Relaxed structures from a DFT study of the recoil ejection of F from the surface of Si(111), with one H on each top Si atom, then modified (H replaced by F: 0.9 per nm²)

They can include metastable forms, forms that only their symmetry keeps from distorting, and reference structures, such as a clean host or a free molecule. Many lattices were held, and may come from another functional. Learned potentials proposed many of the starting structures, and made any amorphous part.

A slab (1 F, 17 H and 54 Si atoms), relaxed in r2SCAN with the first 27 atoms held:
72
Lattice="11.531 0 0 -5.7655 9.9861 0 0 0 24.1" pbc="T T F"
H 1.922 1.11 2
H 5.765 1.11 2
H 9.609 1.11 2
H 0 4.438 2
H 3.844 4.438 2
H 7.687 4.438 2
H -1.922 7.767 2
H 1.922 7.767 2
H 5.766 7.767 2
Si 1.922 1.11 3.496
Si 5.765 1.11 3.496
Si 9.609 1.11 3.496
Si 0 4.438 3.496
Si 3.844 4.438 3.496
Si 7.687 4.438 3.496
Si -1.922 7.767 3.496
Si 1.922 7.767 3.496
Si 5.766 7.767 3.496
Si 0 0 4.28
Si 3.844 0 4.28
Si 7.687 0 4.28
Si -1.922 3.329 4.28
Si 1.922 3.329 4.28
Si 5.766 3.329 4.28
Si -3.844 6.657 4.28
Si 0 6.657 4.28
Si 3.844 6.657 4.28
Si -0.001 0.003 6.628
Si 3.844 0.002 6.629
Si 7.685 0.002 6.629
Si -1.923 3.33 6.629
Si 1.921 3.33 6.629
Si 5.765 3.329 6.629
Si -3.843 6.658 6.628
Si -0.001 6.659 6.629
Si 3.841 6.658 6.628
Si 0 2.221 7.416
Si 3.843 2.221 7.418
Si 7.687 2.221 7.418
Si -1.922 5.549 7.416
Si 1.921 5.549 7.416
Si 5.765 5.55 7.411
Si -3.845 8.877 7.411
Si -0.001 8.878 7.417
Si 3.844 8.877 7.411
Si -0.001 2.222 9.768
Si 3.842 2.221 9.77
Si 7.686 2.221 9.77
Si -1.923 5.55 9.768
Si 5.764 5.542 9.765
Si 1.921 5.55 9.768
Si -3.838 8.883 9.764
Si -0.001 8.879 9.769
Si 3.835 8.883 9.764
Si 1.921 1.114 10.532
Si 5.765 1.111 10.532
Si 9.608 1.114 10.532
Si -0.001 4.44 10.53
Si 3.841 4.439 10.533
Si 7.689 4.44 10.533
Si -1.921 7.768 10.532
Si 1.919 7.768 10.532
Si 5.765 7.769 10.498
H 1.923 1.113 12.025
H 5.765 1.112 12.025
H 9.607 1.112 12.025
H -0.001 4.44 12.024
H 3.843 4.438 12.025
H 7.686 4.439 12.025
H -1.921 7.77 12.025
H 1.919 7.77 12.025
F 5.765 7.768 12.124
